Relaxed structures: amorphous SiO2/HfO2 with an oxide layer of 50% Al and 50% Pa

Each slab has the added oxide between SiO2 below and HfO2 above. Learned potentials melted, quenched and relaxed it. DFT then relaxed only its middle, for up to 12 steps.

A slab (Al4Hf24O112Pa4Si24), relaxed in r2SCAN:
168
Lattice="10.5 0 0 0 10.5 0 0 0 29" pbc="T T F"
O 1.223 1.496 5.25
O 0.797 4.043 5.243
O 8.543 4.627 5.219
O 10.306 6.548 5.241
O 3.434 2.932 5.534
O 5.775 4.204 5.479
O 0.224 9.252 5.578
Si 10.056 5 5.723
Si 1.808 2.898 5.859
Si 1.114 0.074 6.031
Si 7.151 4.893 6.043
O 6.842 6.506 6.075
O 2.092 7.518 6.071
Si 0.482 7.724 6.123
O 2.669 10.062 6.084
Si 4.738 3.371 6.437
O 4.549 8.046 6.381
Si 3.081 8.616 6.719
Si 5.918 7.465 7.012
O 5.706 2.26 7.207
O 0.391 0.531 7.399
O 10.038 4.964 7.354
O 1.788 3.089 7.496
O 7.397 4.171 7.489
O 6.677 8.809 7.494
O 8.363 1.619 7.584
O 4.088 4.281 7.633
O 0.072 7.45 7.698
Si 7.131 2.637 7.974
Si 9.507 0.617 8.207
O 5.611 6.534 8.304
O 2.691 8.867 8.284
O 8.942 9.605 8.311
Si 2.647 4.184 8.368
O 1.87 5.605 8.358
Si 0.286 5.98 8.379
Si 7.537 9.067 8.839
O 6.647 2.787 9.501
O 9.769 1.238 9.734
Si 6.032 6.825 9.807
O 7.416 7.718 9.755
Si 3.371 8.732 9.788
O 6.854 10.189 9.808
O 3.096 3.895 9.865
O 10.267 5.827 9.913
O 3.782 10.288 10.017
O 4.704 7.785 10.22
O 6.521 5.409 10.446
O 8.659 3.51 10.743
Si 7.031 3.857 10.667
O 2.155 8.321 10.757
Si 9.194 1.982 11.077
Si 2.578 3.507 11.321
O 1.005 3.905 11.339
Si 6.825 0.023 11.395
Si 3.796 0.578 11.417
O 3.036 1.978 11.441
Si 0.176 5.322 11.428
O 7.886 1.193 11.646
O 5.365 0.57 11.877
O 10.235 8.578 11.921
O 6.292 3.398 11.994
Si 1.234 7.997 12.042
O 1.23 6.378 12.077
O 10.099 1.955 12.422
O 7.279 9.304 12.386
O 2.899 10.205 12.416
O 3.287 4.293 12.52
O 9.503 5.24 12.524
O 5.003 6.261 12.931
Al 8.881 8.661 13
O 7.988 7.156 13.365
Al 6.56 2.849 13.579
Si 4.271 4.972 13.563
O 1.839 8.432 13.553
Hf 6.114 7.577 13.92
Si 3.032 9.701 13.938
O 4.492 8.909 14.207
Hf 10.102 2.595 14.291
O 8.043 3.563 14.266
O 5.274 3.856 14.288
Hf 8.677 5.479 14.325
O 3.933 0.725 14.39
O 6.545 1.293 14.433
O 9.687 8.946 14.582
O 1.519 2.431 14.725
Al 5.468 10.376 14.857
O 10.394 4.557 14.95
O 3.507 5.385 14.961
O 6.884 9.183 15.15
O 6.403 6.101 15.245
Al 0.83 8.68 15.21
O 2.104 9.971 15.328
O 9.269 1.411 15.614
Hf 2.882 1.61 15.831
O 1.331 7.05 15.776
O 8.926 6.679 15.996
Hf 7.428 1.256 16.281
Pa 1.589 5.146 16.26
Pa 5.263 4.714 16.513
O 5.359 0.293 16.598
O 3.926 3.143 16.558
Pa 8.534 8.515 16.692
O 0.258 9.093 17.02
O 6.792 2.883 17.121
O 1.259 3.325 17.265
O 6.634 7.841 17.598
O 2.772 0.801 17.665
O 3.644 5.741 17.656
O 7.678 10.303 17.683
O 0.125 5.475 17.904
O 3.707 8.611 17.924
O 6.8 5.175 18.016
Hf 1.911 9.492 18.157
Hf 5.531 9.511 18.199
O 8.84 7.787 18.94
O 9.011 2.766 19.068
Hf 0.425 3.659 19.068
O 5.146 2.817 19.297
Pa 7.077 3.33 19.326
Hf 7 6.733 19.34
O 1.708 7.765 19.269
Hf 0.001 6.742 19.442
Hf 3.712 6.882 19.359
Hf 3.436 1.575 19.461
O 5.062 0.157 19.75
O 5.378 7.972 19.711
O 1.909 2.702 19.787
O 1.469 5.268 19.947
O 8.644 5.325 19.936
O 5.287 5.476 19.945
O 1.959 10.458 19.868
O 3.478 1.38 21.513
O 6.983 1.38 21.513
O 10.471 1.383 21.518
O 3.487 6.635 21.518
O 6.981 6.633 21.522
O 10.481 6.636 21.527
O 3.481 4.107 21.704
O 6.981 4.105 21.713
O 10.478 4.109 21.716
O 3.477 9.355 21.712
O 6.981 9.352 21.714
O 10.476 9.355 21.719
Hf 1.732 5.225 22.003
Hf 5.231 5.224 22.001
Hf 8.729 5.225 22.009
Hf 1.727 10.472 22.002
Hf 5.23 10.469 21.996
Hf 8.727 10.472 22.002
Hf 3.479 2.637 23.095
Hf 6.978 2.632 23.099
Hf 10.477 2.637 23.103
Hf 3.48 7.886 23.105
Hf 6.979 7.885 23.109
Hf 10.478 7.888 23.112
O 1.727 1.345 23.469
O 5.23 1.341 23.465
O 8.725 1.342 23.476
O 1.732 3.785 23.525
O 5.226 3.783 23.525
O 8.727 3.784 23.533
O 1.737 6.594 23.477
O 5.23 6.591 23.478
O 8.728 6.593 23.484
O 1.728 9.037 23.533
O 5.229 9.034 23.529
O 8.727 9.036 23.537

A slab (Al4Hf24O112Pa4Si24), relaxed in r2SCAN:
168
Lattice="10.5 0 0 0 10.5 0 0 0 29" pbc="T T F"
O 5.078 5.465 5.221
O 4.267 8.167 5.168
O 4.216 2.88 5.296
O 3.462 0.288 5.411
O 9.48 2.924 5.608
O 1.594 2.156 5.69
O 6.843 3.628 5.66
Si 5.203 6.975 5.847
O 1.657 8.867 5.807
Si 5.261 3.991 5.921
O 6.788 7.422 5.949
Si 3.259 9.254 5.918
O 10.28 0.239 6.043
Si 3.172 1.799 5.967
O 8.656 5.58 6.13
Si 0.085 1.847 6.239
Si 8.335 3.964 6.235
O 9.494 8.159 6.179
Si 0.212 9.227 6.53
Si 8.275 7.118 6.611
O 4.516 6.729 7.287
O 4.916 3.97 7.534
O 3.715 9.208 7.489
O 3.427 1.845 7.578
O 0.013 2.103 7.841
O 8.313 3.641 7.815
O 0.502 9.185 8.149
O 8.092 7.309 8.231
Si 3.869 7.798 8.286
Si 4.4 2.756 8.507
Si 9.313 2.744 8.709
O 2.362 7.375 8.714
O 5.733 1.923 8.902
O 10.488 6.848 9.206
Si 1.026 8.083 9.217
O 8.328 1.565 9.321
O 4.904 7.954 9.453
Si 8.928 6.932 9.553
O 6.553 10.112 9.747
Si 6.835 1.246 9.884
O 3.796 3.387 9.883
O 9.943 3.558 9.943
O 8.343 5.595 10.197
Si 5.56 9.053 10.38
O 8.868 8.086 10.723
O 1.291 8.761 10.656
Si 9.275 4.55 11.063
O 6.402 7.911 11.259
O 4.41 9.6 11.344
Si 3.954 3.997 11.413
O 6.704 1.576 11.456
O 5.209 5.04 11.527
O 2.642 4.748 11.931
O 10.401 5.356 11.854
Si 7.88 8.086 11.97
O 0.931 0.448 12.068
O 8.305 3.795 12.058
Si 1.192 9.343 12.15
Al 5.71 6.471 12.263
O 4.225 2.761 12.468
Al 7.739 2.319 12.648
Al 1.153 4.59 12.766
O 7.559 6.639 12.83
Si 4.145 9.021 12.859
O 7.893 9.332 12.917
O 9.071 1.226 13.08
Si 0.193 1.451 13.143
O 0.708 2.934 13.109
O 4.632 7.509 13.113
O 0.095 8.608 13.076
O 2.528 9.003 13.052
O 4.877 10.112 13.765
O 6.771 2.716 14.142
Pa 4.778 1.69 14.171
Hf 9.315 9.535 14.315
O 1.046 5.393 14.418
Si 7.962 6.367 14.458
O 0.36 0.619 14.569
O 8.888 5.038 14.811
O 2.907 1.479 14.895
O 8.659 7.703 14.927
O 6.552 5.811 15.017
Si 10.403 4.983 15.513
Pa 1.885 7.526 15.67
O 3.111 9.446 15.846
Hf 6.769 4.046 15.938
O 4.985 3.021 16.016
O 3.405 6.412 15.951
O 0.421 9.024 16.014
O 8.484 10.357 15.953
O 5.89 0.453 16.09
Hf 1.635 0.553 16.147
O 0 3.591 16.304
Si 7.38 0.857 16.536
O 7.866 2.422 16.621
O 0.018 6.247 16.556
O 2.518 1.855 17.513
O 10.419 1.047 17.621
Pa 4.365 9.627 17.639
O 5.637 4.698 17.652
O 8.199 4.768 17.672
O 5.514 7.857 17.708
Hf 4.22 2.953 17.947
O 2.927 7.78 17.9
O 8.281 7.823 17.902
O 1.963 9.989 17.947
O 2.99 4.581 17.999
O 7.607 0.508 18.121
Hf 9.621 3.059 18.06
Hf 4.239 6.222 18.171
Al 9.447 6.293 18.215
Pa 9.577 9.576 18.169
O 4.804 1.033 18.402
O 0.139 7.634 18.709
O 10.464 4.9 18.8
Hf 1.753 1.021 19.37
Hf 6.978 4.583 19.394
Hf 6.906 7.924 19.44
O 0.543 2.653 19.503
O 5.694 2.964 19.504
Hf 1.72 4.376 19.549
Hf 1.805 8.308 19.536
O 5.741 9.611 19.543
Hf 6.476 1.064 19.648
O 8.241 2.825 19.742
O 5.675 6.232 19.687
O 0.431 9.94 19.844
O 3.052 2.739 19.921
O 8.328 6.23 19.88
O 2.836 6.29 19.907
O 8.313 9.539 19.954
O 3.145 9.822 19.991
O 1.902 1.01 21.584
O 7.152 1.007 21.584
O 1.902 4.508 21.585
O 7.149 4.51 21.586
O 1.902 8.009 21.583
O 7.152 8.005 21.583
O 4.429 1.01 21.785
O 9.682 1.006 21.784
O 4.43 4.512 21.784
O 9.68 4.504 21.785
O 4.431 8.01 21.782
O 9.68 8.007 21.781
Hf 3.319 2.76 22.068
Hf 8.569 2.755 22.07
Hf 3.318 6.261 22.069
Hf 8.569 6.256 22.068
Hf 3.319 9.759 22.069
Hf 8.57 9.758 22.068
Hf 0.658 1.005 23.171
Hf 5.905 1.008 23.171
Hf 0.655 4.504 23.171
Hf 5.904 4.509 23.172
Hf 0.655 8.005 23.17
Hf 5.907 8.008 23.17
O 1.953 2.757 23.542
O 7.2 2.757 23.54
O 1.953 6.259 23.542
O 7.204 6.261 23.543
O 1.953 9.757 23.542
O 7.202 9.76 23.54
O 4.759 2.761 23.597
O 10.012 2.755 23.596
O 4.762 6.262 23.596
O 10.013 6.256 23.593
O 4.761 9.758 23.595
O 10.012 9.756 23.595

A slab (Al4Hf24O112Pa4Si24), relaxed in r2SCAN:
168
Lattice="10.5 0 0 0 10.5 0 0 0 29" pbc="T T F"
O 6.141 0.869 5.202
O 4.824 8.987 5.323
O 6.362 3.542 5.429
O 5.346 5.989 5.381
O 8.602 1.873 5.489
O 3.577 0.885 5.823
Si 7.016 2.098 5.829
Si 4.957 0.007 5.931
O 0.947 1.643 5.963
O 10.083 3.88 5.952
O 9.335 6.486 6.013
Si 5.143 7.518 5.991
O 1.465 5.712 6.057
Si 9.977 2.309 6.298
Si 5.979 4.816 6.359
Si 10.425 5.354 6.509
O 6.708 7.78 6.471
Si 2.174 0.802 6.643
O 1.809 9.721 6.615
Si 7.979 6.825 6.889
O 3.753 7.246 6.854
O 7.331 5.355 7.078
Si 2.366 6.455 7.208
O 6.782 2.084 7.442
O 5.356 10.391 7.528
O 5.014 4.557 7.639
O 9.706 1.882 7.845
O 1.222 7.476 7.753
Si 1.21 9.049 7.963
O 10.347 5.186 8.124
O 2.41 1.189 8.239
O 8.545 7.534 8.209
O 10.334 9.829 8.238
Si 6.513 0.741 8.299
O 2.702 5.34 8.335
O 7.905 10.429 8.318
Si 9.359 0.531 8.679
Si 4.13 4.897 8.956
O 2.153 9.288 9.24
Si 2.628 0.307 9.585
Si 10.226 5.662 9.646
O 4.747 6.262 9.631
Si 8.627 7.25 9.842
O 6.399 1.116 9.87
O 8.603 5.602 10.002
O 10.265 7.304 10.004
O 4.096 0.093 10.143
O 9.488 1.031 10.174
O 4.103 3.814 10.18
O 1.666 0.929 10.704
O 0.743 5.002 10.672
O 7.858 7.934 11.118
Si 4.391 6.644 11.174
Si 6.521 1.503 11.421
O 2.795 6.464 11.431
O 6.297 3.1 11.494
O 4.864 8.11 11.538
Si 4.889 3.874 11.645
Al 4.456 9.775 11.611
Si 9.476 1.42 11.695
Si 1.515 5.655 11.946
O 5.069 5.431 12.054
O 7.952 1.262 12.155
O 10.184 2.779 12.172
Al 1.611 0.373 12.301
O 5.506 0.58 12.325
O 10.308 0.219 12.497
O 3.105 10.088 12.749
O 4.186 3.022 12.845
O 1.813 4.318 12.803
Si 7.784 7.803 12.768
O 0.721 6.654 12.956
Si 0.857 3.112 13.272
O 1.797 1.759 13.369
O 7.63 6.284 13.358
O 9.188 8.369 13.474
O 6.727 8.758 13.529
Al 9.701 9.994 13.971
Pa 3.993 1.34 14.09
O 0.232 3.351 14.714
O 0.684 9.551 14.771
O 6.105 4.578 14.881
Si 7.226 5.722 14.858
Pa 0.428 7.314 14.944
O 8.516 0.094 15.047
O 3.066 0.361 15.524
O 2.92 3.124 15.488
O 5.447 2.01 15.603
O 8.663 5.439 15.657
O 1.751 5.962 15.678
O 6.523 6.943 15.735
Pa 7.263 9.028 15.665
Al 1.202 3.062 16.112
Hf 4.668 3.832 16.076
O 9.222 7.894 16.223
O 5.564 10.026 16.233
O 1.683 8.207 16.666
Hf 1.586 10.235 16.711
O 0.517 1.613 16.976
O 1.033 4.237 17.416
Hf 5.82 1.069 17.536
O 4.051 5.209 17.455
Hf 8.688 6.284 17.511
Hf 2.232 6.444 17.603
O 6.961 5.053 17.73
O 7.658 10.306 17.668
O 4.52 2.695 17.808
O 7.469 2.264 17.945
O 10.458 9.838 17.913
O 3.915 7.657 17.984
O 7.249 7.706 18.005
Hf 9.233 1.01 18.248
O 0.214 6.715 18.248
Hf 5.566 6.479 18.307
O 2.781 10.32 18.314
O 8.995 4.965 19.143
O 5.529 10.278 19.143
Hf 7.245 3.754 19.34
Hf 3.924 3.772 19.441
Pa 0.501 4.153 19.415
O 2.364 5.281 19.438
Hf 0.125 8.582 19.42
Hf 3.818 9.084 19.401
Hf 7.316 9.164 19.462
O 5.505 5.075 19.735
O 9.307 2.501 19.756
O 9.012 10.289 19.824
O 2.106 2.724 19.889
O 8.933 7.703 19.942
O 5.605 7.815 19.939
O 2.036 8.026 19.892
O 5.632 2.554 19.997
O 0.333 3.714 21.573
O 3.827 3.716 21.571
O 7.335 3.713 21.569
O 0.332 8.963 21.567
O 3.827 8.966 21.567
O 7.335 8.964 21.565
O 0.336 1.187 21.762
O 3.835 1.191 21.761
O 7.336 1.189 21.763
O 0.338 6.436 21.763
O 3.834 6.44 21.762
O 7.337 6.438 21.757
Hf 5.587 7.555 22.049
Hf 2.085 2.308 22.055
Hf 5.586 2.306 22.053
Hf 9.087 2.305 22.055
Hf 2.085 7.557 22.054
Hf 9.087 7.555 22.05
Hf 0.336 4.97 23.156
Hf 3.835 4.973 23.154
Hf 7.337 4.972 23.15
Hf 0.335 10.219 23.152
Hf 3.834 10.222 23.152
Hf 7.336 10.218 23.15
O 2.084 3.68 23.527
O 5.584 3.681 23.521
O 9.086 3.678 23.525
O 2.083 8.93 23.523
O 5.585 8.929 23.517
O 9.085 8.927 23.52
O 2.086 0.872 23.581
O 5.585 0.87 23.58
O 9.086 0.868 23.582
O 2.088 6.123 23.584
O 5.588 6.121 23.577
O 9.084 6.121 23.579

A slab (Al4Hf24O112Pa4Si24), relaxed in r2SCAN:
168
Lattice="10.5 0 0 0 10.5 0 0 0 29" pbc="T T F"
O 1.266 4.502 5.229
O 0.423 7.21 5.337
O 9.204 5.132 5.406
O 2.024 1.841 5.554
O 6.231 4.824 5.593
O 1.295 9.807 5.622
O 7.524 7.031 5.662
O 6.347 9.361 5.743
Si 0.225 5.643 5.793
O 9.134 9.117 5.777
O 3.734 3.728 5.938
Si 7.704 5.474 6
Si 2.143 3.384 6.058
Si 0.193 8.676 6.062
O 3.873 10.435 6.146
Si 7.675 8.526 6.224
Si 2.305 0.413 6.287
Si 4.957 4.532 6.622
Si 5.14 9.681 6.819
O 4.251 5.845 7.26
O 0.579 5.734 7.387
O 7.866 5.01 7.549
O 1.551 3.405 7.599
O 4.654 8.32 7.558
O 0.396 8.59 7.654
O 5.615 3.677 7.839
O 7.579 8.41 7.849
O 2.048 0.667 7.871
O 5.914 10.472 8.02
O 7.849 2.363 8.288
Si 4.088 7.032 8.348
Si 7.139 3.821 8.368
Si 1.022 4.642 8.511
O 2.556 7.418 8.698
Si 7.001 9.549 8.844
O 10.28 1.285 8.873
Si 1.189 8.236 9.002
Si 1.223 0.669 9.238
Si 8.74 1.467 9.307
O 8.219 10.452 9.331
O 10.15 4.692 9.43
O 5.268 6.635 9.453
O 2.215 4.923 9.645
O 8.148 6.643 9.749
O 6.893 4.424 9.845
O 1.361 9.631 9.8
O 0.239 7.25 9.888
Si 6.669 6.014 10.107
Si 9.628 6.095 10.168
O 6.202 9.121 10.231
O 1.862 1.625 10.332
O 8.541 2.203 10.696
Si 2.72 4.76 11.231
O 3.475 3.323 11.37
O 4.053 0.764 11.545
Si 2.823 1.863 11.605
O 9.538 5.729 11.749
O 6.527 6.134 11.693
O 3.788 5.79 11.88
Pa 4.911 9.425 11.934
O 1.4 4.744 12.183
Si 8.722 2.046 12.285
O 9.407 0.587 12.492
O 9.8 3.2 12.687
Si 10.375 4.698 12.666
O 3.233 8.864 12.849
O 1.975 1.776 12.938
O 7.338 2.229 13.03
O 0.376 9.029 13.293
Pa 5.491 5.602 13.385
O 5.769 7.979 13.43
O 8.191 8.906 13.419
Si 9.517 9.85 13.545
O 6.058 10.439 13.688
O 5.386 3.63 14.219
Si 6.787 9.035 14.209
O 10.25 5.174 14.254
Al 6.242 1.902 14.359
O 7.439 5.54 14.385
Hf 1.963 9.057 14.441
Al 1.582 1.994 14.599
O 9.556 10.434 15.026
O 2.137 3.637 15.123
O 4.235 5.827 15.101
O 2.117 0.394 15.154
O 4.649 1.634 15.24
Si 8.838 5.532 15.182
O 0.085 2.377 15.495
O 7.465 1.806 15.725
O 3.855 8.981 15.69
O 9.113 6.998 15.79
O 6.769 8.768 15.773
Al 9.209 1.348 15.9
Hf 4.054 3.635 15.893
Al 0.447 4.14 15.887
O 1.571 7.762 15.895
O 9.122 4.364 16.271
Hf 3.769 0.376 16.54
Pa 3.805 7.175 16.865
O 3.04 2.214 17.145
O 0.924 5.322 17.148
O 5.622 3.385 17.305
Hf 7.65 7.717 17.254
O 3.576 5.062 17.43
O 9.325 8.93 17.39
O 5.847 6.557 17.515
Hf 0.229 7.317 17.489
O 5.541 0.539 17.643
O 8.999 1.101 17.648
Hf 7.08 1.907 17.772
O 2.177 10.455 17.865
O 8.968 6.418 18.145
O 2.175 7.262 18.377
O 4.206 8.719 18.549
O 0.867 3.363 18.932
O 7.61 3.451 18.917
O 7.285 8.808 18.918
Hf 2.216 1.89 18.985
Pa 5.486 4.728 19.043
Hf 2.084 5.003 19.034
Hf 9.293 10.081 19.06
Hf 9.094 4.816 19.244
O 0.319 8.635 19.245
Hf 5.657 9.909 19.311
O 3.551 3.431 19.437
Hf 2.232 9.21 19.372
O 7.3 0.765 19.644
O 0.494 0.694 19.743
O 3.755 0.536 19.812
O 7.3 5.754 19.801
O 0.352 5.854 19.768
O 3.948 5.995 19.765
O 2.114 4.707 21.368
O 5.617 4.699 21.371
O 9.114 4.702 21.368
O 5.615 9.949 21.373
O 2.109 9.953 21.368
O 9.105 9.953 21.371
O 2.114 1.977 21.57
O 5.615 1.974 21.576
O 9.112 1.978 21.572
O 2.112 7.229 21.554
O 5.611 7.223 21.561
O 9.109 7.227 21.558
Hf 0.361 6.112 21.846
Hf 0.361 0.863 21.857
Hf 3.862 0.863 21.864
Hf 7.363 0.86 21.865
Hf 3.86 6.11 21.852
Hf 7.361 6.108 21.852
Hf 2.11 8.693 22.947
Hf 2.114 3.449 22.954
Hf 5.616 3.445 22.958
Hf 9.116 3.448 22.956
Hf 5.612 8.691 22.952
Hf 9.11 8.691 22.95
O 0.363 4.738 23.319
O 3.861 4.736 23.324
O 7.366 4.735 23.326
O 0.357 9.982 23.322
O 3.857 9.981 23.326
O 7.36 9.979 23.331
O 0.365 2.297 23.385
O 3.863 2.297 23.39
O 7.365 2.295 23.393
O 0.362 7.542 23.374
O 3.859 7.541 23.378
O 7.361 7.539 23.378

A slab (Al4Hf24O112Pa4Si24), relaxed in r2SCAN:
168
Lattice="10.5 0 0 0 10.5 0 0 0 29" pbc="T T F"
O 4.432 2.27 5.097
O 1.666 3.479 5.213
O 6.175 0.134 5.382
O 9.395 3.806 5.441
O 7.003 2.709 5.514
Si 5.783 1.675 5.824
Si 3.135 2.977 5.83
O 8.606 9.774 5.765
O 6.801 7.912 6.038
O 7.207 5.324 6.057
O 0.163 8.031 6.088
Si 0.353 3.848 6.165
Si 7.929 3.869 6.167
Si 7.053 9.508 6.208
O 0.58 0.2 6.322
O 3.737 4.37 6.395
O 2.503 6.864 6.541
Si 10.016 9.482 6.505
O 2.725 1.775 6.835
O 0.433 5.36 6.782
Si 6.63 6.561 6.943
Si 0.928 6.899 6.994
Si 3.577 5.791 7.14
O 5.041 6.431 7.232
Si 1.262 1.297 7.325
O 0.365 2.667 7.312
O 5.627 1.62 7.458
O 8.175 3.65 7.754
O 6.676 9.743 7.781
O 9.646 9.429 8.073
O 7.392 6.573 8.388
Si 6.426 0.661 8.516
O 0.65 7.372 8.55
O 2.892 5.455 8.572
O 1.536 0.612 8.753
O 7.923 1.244 8.778
Si 8.02 2.842 9.118
Si 10.21 8.488 9.289
O 3.978 3.124 9.511
O 5.483 0.81 9.812
Si 3.286 4.566 9.835
O 6.623 3.179 9.935
O 9.397 3.167 9.893
Si 7.677 6.795 10
O 8.899 7.897 10.054
Si 5.232 2.375 10.244
Si 1.424 0.265 10.334
O 0.689 9.304 10.334
O 1.899 4.365 10.644
O 4.407 5.423 10.574
O 6.293 7.189 10.817
O 8.175 5.523 10.884
O 0.44 1.31 11.033
Si 9.902 2.465 11.241
O 2.773 0.482 11.258
Si 5.053 6.469 11.607
O 8.533 1.817 11.811
O 4.815 2.25 11.809
Si 1.203 4.829 12.031
O 4.005 7.592 12.149
O 0.188 6.069 12.153
O 0.042 3.596 12.255
Si 3.586 1.301 12.454
O 5.206 5.483 12.943
Pa 8.797 5.358 12.965
O 2.399 5.13 13.066
Si 7.998 1.672 13.312
O 2.865 2.479 13.299
O 4.21 0.237 13.507
O 6.767 0.7 13.555
O 7.848 7.004 13.572
O 7.571 3.231 13.69
Hf 3.992 4.086 13.86
O 9.28 1.244 14.209
Pa 3.396 7.435 14.199
O 5.379 7.867 14.73
O 9.547 4.858 14.802
O 5.327 2.846 14.951
Al 6.844 6.899 15.022
Pa 5.512 0.165 15.221
Si 6.801 3.551 15.16
O 6.72 5.139 15.238
O 3.526 5.332 15.36
O 1.872 7.205 15.419
O 3.452 9.327 15.531
O 1.098 0.238 15.826
O 7.338 0.07 16.047
Pa 9.552 0.845 16.219
O 7.656 2.726 16.257
O 7.59 7.665 16.348
Si 2.563 10.389 16.4
O 3.676 1.087 16.523
Al 9.844 4.502 16.507
Al 2.165 5.71 16.565
O 0.053 2.863 16.756
O 0.436 5.767 17.032
O 9.737 9.671 17.627
O 2.656 4.336 17.685
O 8.659 4.472 17.842
O 2.343 9.531 17.832
O 5.499 9.259 17.942
O 5.608 3.95 18.05
O 2.347 6.886 18.039
O 5.72 1.488 18.089
O 5.479 6.705 18.156
Hf 7.166 7.878 18.192
O 9.171 1.627 18.325
Hf 3.909 2.702 18.265
Hf 0.409 7.884 18.269
O 1.984 1.763 18.369
Hf 7.317 2.84 18.41
O 9.113 7.169 18.472
Al 0.386 2.559 18.585
Hf 3.958 8.047 18.563
O 0.384 4.09 19.486
Hf 2.16 5.239 19.535
O 7.513 9.454 19.502
Hf 9.229 0.012 19.624
Hf 5.704 0.115 19.556
Hf 5.597 5.254 19.631
Hf 9.101 5.424 19.574
Hf 2.146 0.177 19.659
O 0.502 9.313 19.761
O 3.821 4.061 19.887
O 7.391 4.144 19.948
O 3.94 1.412 19.972
O 0.52 6.62 19.981
O 7.28 6.639 20.022
O 3.872 9.419 19.963
O 0.355 1.381 20.109
O 7.372 1.41 20.071
O 3.857 6.646 20.091
O 2.14 0.24 21.725
O 5.642 0.243 21.724
O 9.148 0.239 21.725
O 2.139 5.489 21.726
O 5.638 5.492 21.724
O 9.148 5.491 21.725
O 2.14 2.768 21.921
O 5.637 2.771 21.918
O 9.137 2.768 21.923
O 2.136 8.018 21.924
O 5.636 8.019 21.921
O 9.134 8.017 21.923
Hf 0.389 1.655 22.208
Hf 3.888 1.656 22.208
Hf 7.386 1.658 22.209
Hf 0.386 6.905 22.211
Hf 3.886 6.907 22.21
Hf 7.385 6.906 22.211
Hf 2.14 4.241 23.31
Hf 5.637 4.242 23.308
Hf 9.141 4.241 23.309
Hf 2.138 9.492 23.31
Hf 5.637 9.492 23.31
Hf 9.138 9.491 23.31
O 0.389 0.285 23.683
O 3.887 0.287 23.681
O 7.389 0.286 23.679
O 0.389 3.095 23.732
O 3.889 3.096 23.734
O 7.385 3.096 23.734
O 0.39 5.536 23.685
O 3.887 5.537 23.683
O 7.388 5.535 23.68
O 0.385 8.345 23.735
O 3.888 8.347 23.735
O 7.383 8.345 23.738
